Relaxed structures: P63/mmc Os(0001) on I4/mcm Mo5Si3(110)

5 cells of Os(0001) on 1 of Mo5Si3(110), with [1-100] along [001]; the film is strained by +3.5% and −0.1% in the plane and −0.6% along its normal. The learned potential PET-MAD placed the film on the substrate, for up to three pairs of terminations. DFT then relaxed up to 6 Å on each side of the interface, with the rest of the substrate held and the rest of the film rigid, and the same atoms of each slab alone.

The interface (Mo20Os30Si12), relaxed in r2SCAN+rVV10:
62
Lattice="4.892 0 0 2.446 6.8119 0 0 0 38.4" pbc="T T F"
Si 1.218 0.002 6.681
Si 3.665 0.004 6.673
Mo 2.448 2.065 7.709
Si 4.893 3.407 7.695
Mo 2.444 4.755 7.708
Mo 4.889 1.036 8.685
Mo 4.893 5.777 8.687
Si 2.442 1.108 10.068
Mo 3.669 3.405 10.082
Mo 6.11 3.407 10.082
Si 2.448 5.706 10.068
Mo 4.892 1.003 11.434
Mo 4.893 5.81 11.433
Si 4.892 3.406 12.341
Mo 2.446 2.048 12.466
Mo 2.446 4.764 12.466
Si 1.223 0 13.469
Si 3.669 0 13.469
Mo 4.887 2.046 14.474
Mo 4.882 4.766 14.474
Si 2.423 3.406 14.561
Mo 2.441 1.027 15.517
Mo 2.442 5.785 15.517
Si 4.899 1.07 16.816
Mo 1.245 3.405 16.841
Mo 3.659 3.405 16.826
Si 4.904 5.741 16.817
Mo 2.417 0.877 18.481
Mo 2.421 5.932 18.477
Mo 4.871 2.049 19.053
Mo 4.869 4.761 19.053
Si 2.462 3.405 19.19
Os 4.043 0.633 21.059
Os 1.646 2.023 21.131
Os 6.54 4.792 21.13
Os 4.043 6.181 21.058
Os 4.062 3.406 21.195
Os 2.451 0.674 23.226
Os 4.895 2.02 23.236
Os 2.422 3.407 23.243
Os 4.897 4.795 23.235
Os 2.453 6.141 23.225
Os 4.064 3.407 25.347
Os 4.06 0.676 25.356
Os 1.617 2.042 25.358
Os 6.51 4.772 25.359
Os 4.062 6.135 25.356
Os 2.434 0.68 27.514
Os 4.88 2.043 27.514
Os 2.434 3.405 27.514
Os 4.88 4.768 27.514
Os 2.434 6.13 27.514
Os 4.06 0.681 29.678
Os 1.614 2.043 29.678
Os 4.06 3.406 29.678
Os 6.506 4.768 29.678
Os 4.06 6.13 29.678
Os 2.455 0.682 31.745
Os 4.901 2.044 31.745
Os 2.455 3.407 31.745
Os 4.901 4.769 31.745
Os 2.455 6.131 31.745

The strained slab of P63/mmc Os(0001) alone (Os30), relaxed in r2SCAN+rVV10:
30
Lattice="4.892 0 0 2.446 6.8119 0 0 0 24" pbc="T T F"
Os 4.048 0.682 6.72
Os 1.602 2.045 6.72
Os 4.049 3.407 6.72
Os 6.494 4.769 6.72
Os 4.048 6.132 6.72
Os 2.431 0.683 8.766
Os 4.877 2.045 8.766
Os 2.431 3.408 8.766
Os 4.877 4.77 8.766
Os 2.431 6.132 8.766
Os 4.056 0.684 10.9
Os 1.609 2.046 10.9
Os 4.056 3.409 10.9
Os 6.502 4.771 10.9
Os 4.056 6.134 10.9
Os 2.419 0.681 13.07
Os 4.865 2.043 13.07
Os 2.419 3.406 13.07
Os 4.865 4.768 13.07
Os 2.419 6.131 13.07
Os 4.045 0.682 15.234
Os 1.599 2.044 15.234
Os 4.045 3.406 15.234
Os 6.491 4.769 15.234
Os 4.045 6.131 15.234
Os 2.439 0.683 17.301
Os 4.885 2.045 17.301
Os 2.439 3.407 17.301
Os 4.885 4.77 17.301
Os 2.439 6.132 17.301

The interface (Mo20Os30Si12), relaxed in r2SCAN+rVV10:
62
Lattice="4.892 0 0 2.446 6.8119 0 0 0 38.4" pbc="T T F"
Si 3.665 0 6.523
Si 4.901 3.402 7.41
Mo 2.473 2.051 7.472
Mo 2.422 4.764 7.475
Mo 4.992 1.019 8.387
Mo 4.795 5.789 8.392
Si 2.474 1.111 9.784
Mo 3.679 3.398 9.775
Mo 6.105 3.414 9.779
Si 2.417 5.704 9.784
Mo 4.891 1.002 11.125
Mo 4.893 5.812 11.125
Si 4.892 3.406 12.041
Mo 2.446 2.048 12.166
Mo 2.446 4.764 12.166
Si 1.223 0 13.168
Si 3.669 0 13.168
Mo 4.892 2.048 14.171
Mo 4.892 4.764 14.171
Si 2.451 3.397 14.306
Mo 2.444 1 15.217
Mo 2.442 5.798 15.185
Si 4.909 1.105 16.573
Mo 1.226 3.387 16.587
Mo 3.662 3.398 16.591
Si 4.872 5.685 16.557
Mo 2.373 5.724 17.843
Mo 2.525 1.034 17.905
Mo 4.884 2.076 18.942
Mo 4.928 4.761 18.921
Si 2.442 3.409 19.006
Si 3.559 6.763 19.636
Os 2.439 4.891 21.049
Os 2.505 2.103 21.115
Os 4.901 3.493 21.233
Os 5.03 6.218 21.341
Os 4.832 0.845 21.398
Os 3.256 3.51 23.271
Os 3.261 0.802 23.417
Os 0.883 2.158 23.374
Os 5.779 4.839 23.371
Os 3.306 6.188 23.361
Os 4.919 0.778 25.469
Os 2.477 2.16 25.497
Os 4.898 3.502 25.47
Os 2.48 4.858 25.484
Os 4.921 6.217 25.483
Os 3.289 0.778 27.641
Os 0.843 2.14 27.641
Os 3.289 3.503 27.641
Os 5.735 4.865 27.641
Os 3.289 6.227 27.641
Os 4.915 0.778 29.805
Os 2.469 2.141 29.805
Os 4.915 3.503 29.805
Os 2.469 4.866 29.805
Os 4.915 6.228 29.805
Os 3.31 0.779 31.872
Os 0.864 2.142 31.872
Os 3.31 3.504 31.872
Os 5.756 4.867 31.872
Os 3.31 6.229 31.872

The interface (Mo20Os30Si12), relaxed in r2SCAN+rVV10:
62
Lattice="4.892 0 0 2.446 6.8119 0 0 0 38.4" pbc="T T F"
Si 4.895 3.407 6.85
Mo 2.447 2.183 7.056
Mo 2.45 4.646 7.056
Mo 4.895 1.058 7.914
Mo 4.895 5.76 7.914
Si 2.443 1.102 9.266
Mo 3.682 3.406 9.262
Mo 6.102 3.409 9.261
Si 2.446 5.714 9.267
Mo 4.893 1.009 10.6
Mo 4.894 5.806 10.599
Mo 2.447 2.051 11.642
Si 4.891 3.407 11.553
Mo 2.448 4.763 11.643
Si 1.223 0 12.649
Si 3.669 0 12.649
Mo 4.892 2.048 13.651
Mo 4.892 4.764 13.651
Si 2.446 3.406 13.776
Mo 2.447 1.01 14.658
Mo 2.446 5.802 14.659
Si 4.896 1.121 16.049
Si 4.893 5.692 16.049
Mo 1.224 3.407 16.089
Mo 3.67 3.406 16.091
Mo 2.45 1.081 17.346
Mo 2.448 5.73 17.347
Mo 4.907 2.112 18.518
Mo 4.907 4.705 18.516
Si 2.449 3.407 18.55
Si 3.659 0.025 19.204
Si 3.659 6.789 19.202
Os 2.488 2.051 20.718
Os 2.486 4.765 20.732
Os 4.91 3.408 20.886
Os 4.922 0.746 21.08
Os 4.918 6.069 21.082
Os 3.26 3.405 22.94
Os 3.27 0.72 23.092
Os 0.898 2.079 23.081
Os 5.79 4.735 23.079
Os 3.266 6.095 23.09
Os 4.915 0.689 25.171
Os 2.476 2.057 25.188
Os 4.893 3.404 25.169
Os 2.476 4.751 25.187
Os 4.914 6.12 25.17
Os 3.289 0.68 27.333
Os 0.843 2.042 27.333
Os 3.289 3.404 27.333
Os 5.735 4.767 27.333
Os 3.289 6.129 27.333
Os 4.915 0.68 29.497
Os 2.469 2.043 29.497
Os 4.915 3.405 29.497
Os 2.469 4.767 29.497
Os 4.915 6.13 29.497
Os 3.309 0.681 31.564
Os 0.863 2.043 31.564
Os 3.309 3.406 31.564
Os 5.755 4.768 31.564
Os 3.309 6.131 31.564
